Relaxed surfaces of Rb3AlO3 (C2/m)

Miller indices refer to the conventional cell with roughly a = 7.3 Å, b = 11.5 Å, c = 6.8 Å, beta = 104.5°. A slab's termination, or an adsorbate's site, needn't be the most stable one. Unless it was free, the lattice is the bulk crystal's, which may come from another functional.

A (11-1) slab (6 Al, 18 O and 18 Rb atoms), relaxed in r2SCAN:
42
Lattice="6.7676 0 0 3.0042 8.0788 0 0 0 28.8737" pbc="T T F"
Rb 7.929 4.219 7.919
Rb 4.501 2.691 8.045
Rb 5.556 7.31 8.019
O 6.285 0.328 8.306
O 3.459 5.502 8.747
O 2.119 1.731 9.048
Al 9.299 6.898 9.323
Al 0.49 1.247 9.533
O 7.703 6.36 9.851
O 6.382 2.661 10.117
O 3.444 7.843 10.625
Rb 4.24 0.917 10.879
Rb 2.148 3.874 10.879
Rb 5.379 5.177 10.857
Rb 8.327 6.516 12.939
Rb 4.752 7.847 13.026
Rb 6.488 2.655 13.083
O 3.391 3.817 13.288
O 4.311 0.966 13.777
O 5.953 5.295 13.855
Al 3.433 2.36 14.401
Al 4.38 4.801 14.473
O 1.861 1.866 15.019
O 3.502 6.195 15.097
O 4.422 3.344 15.586
Rb 8.093 4.506 15.791
Rb 6.065 7.392 15.848
Rb 6.253 0.645 15.935
Rb 2.434 1.984 18.017
Rb 5.665 3.287 17.994
Rb 3.573 6.244 17.995
O 7.373 7.396 18.249
O 8.199 4.5 18.756
O 6.878 0.801 19.023
Al 7.323 5.914 19.341
Al 5.282 0.263 19.551
O 5.694 5.43 19.826
O 4.354 1.659 20.126
O 8.296 6.833 20.568
Rb 3.312 4.47 20.828
Rb 5.261 7.93 20.855
Rb 6.652 2.942 20.955

A (110) slab (4 Al, 12 O and 12 Rb atoms), relaxed in r2SCAN:
28
Lattice="6.7709 0 0 0.902 6.7073 0 0 0 26.6962" pbc="T T F"
Rb 3.273 1.264 7.824
O 6.098 6.309 8.257
Rb 0.626 3.993 8.764
Rb 4.14 4.793 9.309
Al 5.966 0.587 9.473
O 5.349 2.247 9.461
O 1.016 0.389 9.72
O 6.594 6.52 11.123
O 2.066 4.483 11.196
Al 1.596 6.176 11.29
Rb 3.303 1.914 11.484
Rb 6.687 2.566 12.024
Rb 4.676 5.378 12.65
O 1.373 0.22 12.729
O 4.496 2.788 13.967
Rb 2.094 4.337 14.047
Rb 5.953 0.442 14.672
Rb 2.566 1.094 15.212
Al 5.174 3.54 15.406
O 4.705 5.233 15.501
O 6.948 3.195 15.573
O 4.852 2.619 16.977
O 0.52 0.762 17.235
Al 6.674 2.421 17.224
Rb 2.631 4.923 17.387
Rb 6.144 5.722 17.933
O 0.673 3.406 18.439
Rb 2.595 1.744 18.872

A (001) slab (4 Al, 12 O and 12 Rb atoms), relaxed in r2SCAN:
28
Lattice="6.7676 0 0 -2.8611 6.1331 0 0 0 29.0184" pbc="T T F"
Rb -0.831 5.654 8.417
Rb 1.812 2.979 8.829
O 4.161 4.087 9.561
O 1.625 5.454 9.699
O 0.405 0.808 10.326
Al 3.278 5.401 10.318
Rb 4.198 1.703 11.06
Rb -0.403 4.407 11.42
O 3.354 5.393 12.143
Al 0.442 0.787 12.176
O 2.027 0.578 12.901
O -0.418 2.104 12.961
Rb 2.209 3.337 13.508
Rb 4.409 0.481 14.353
Rb -1.405 4.235 14.665
Rb 0.795 1.38 15.51
O 3.422 2.612 16.058
O 0.978 4.138 16.117
Al 2.562 3.93 16.842
O 3.557 5.456 16.876
Rb 3.407 0.31 17.599
Rb -1.194 3.013 17.959
O 2.599 3.908 18.692
Al 3.632 5.448 18.701
O -1.482 5.395 19.32
O 5.611 0.63 19.457
Rb 1.193 1.738 20.189
Rb 0.974 5.195 20.601
